Relaxed surfaces of MoSSb2 (P21/m)

Miller indices refer to the conventional cell with roughly a = 6.5 Å, b = 3.2 Å, c = 9.3 Å, beta = 105.3°. A slab's termination, or an adsorbate's site, needn't be the most stable one. Unless it was free, the lattice is the bulk crystal's, which may come from another functional.

A (001) slab (8 Mo, 8 S and 16 Sb atoms), relaxed in r2SCAN with the first 18 atoms held:
32
Lattice="3.2471 0 0 0 13.1337 0 0 0 33.0461" pbc="T T F"
Mo 2.435 1.107 12.188
Mo 2.435 7.674 12.188
Mo 0.812 5.46 12.349
Mo 0.812 12.027 12.349
Sb 0.812 2.914 13.681
Sb 0.812 9.481 13.681
S 2.435 6.084 13.959
S 2.435 12.651 13.959
Sb 0.812 3.248 16.523
Sb 0.812 9.815 16.523
Sb 2.435 0.763 17.247
Sb 2.435 7.33 17.247
S 0.812 4.494 19.811
S 0.812 11.061 19.811
Sb 2.435 1.096 20.089
Sb 2.435 7.663 20.089
Mo 2.435 5.118 21.421
Mo 2.435 11.685 21.421
Sb 0.812 0.65 7.644
Sb 2.435 3.238 8.021
Sb 2.435 11.114 8.056
S 0.812 0.479 10.609
S 0.812 7.038 10.572
Sb 2.435 10.276 10.813
Sb 2.435 3.623 10.872
Mo 0.812 2.93 21.609
Mo 0.812 9.491 21.589
Sb 0.812 0.355 22.944
Sb 0.812 6.92 23.03
S 2.435 3.538 23.223
S 2.435 10.082 23.205
Sb 0.812 0.122 25.73

A (001) slab (4 Mo, 4 S and 8 Sb atoms), relaxed in r2SCAN with the first 6 atoms held:
16
Lattice="3.2471 0 0 0 6.5668 0 0 0 30.4824" pbc="T T F"
Mo 2.435 1.107 12.188
Mo 0.812 5.46 12.349
Sb 0.812 2.914 13.681
S 2.435 6.084 13.959
Sb 0.812 3.248 16.523
Sb 2.435 0.763 17.247
Sb 0.812 5.511 7.019
Sb 2.435 3.337 7.954
S 0.812 0.501 10.57
Sb 2.435 3.644 10.863
S 0.812 4.358 19.774
Sb 2.435 0.977 20.177
Mo 2.435 4.991 21.365
Mo 0.812 2.828 21.606
Sb 0.812 0.214 23.01
S 2.435 3.44 23.21

A (10-1) slab (6 Mo, 6 S and 12 Sb atoms), relaxed in r2SCAN with the first 10 atoms held:
24
Lattice="3.2471 0 0 0 10.0666 0 0 0 30.8468" pbc="T T F"
Sb 0.812 7.61 11.511
Sb 2.435 9.907 13.313
Sb 2.435 2.58 14.14
S 2.435 6.092 14.307
Mo 0.812 7.817 14.376
Mo 2.435 7.083 16.471
S 0.812 8.809 16.54
Sb 0.812 2.254 16.707
Sb 0.812 4.994 17.534
Sb 2.435 7.29 19.336
Sb 2.435 2.452 7.158
Sb 2.435 5.109 8.241
S 2.435 8.856 8.208
Mo 0.812 0.498 8.438
Mo 2.435 9.71 10.461
S 0.812 1.371 10.591
Sb 0.812 4.829 10.744
Sb 2.435 0.005 20.103
S 2.435 3.463 20.255
Mo 0.812 5.191 20.386
Mo 2.435 4.336 22.409
S 0.812 6.044 22.639
Sb 0.812 9.791 22.605
Sb 0.812 2.382 23.689
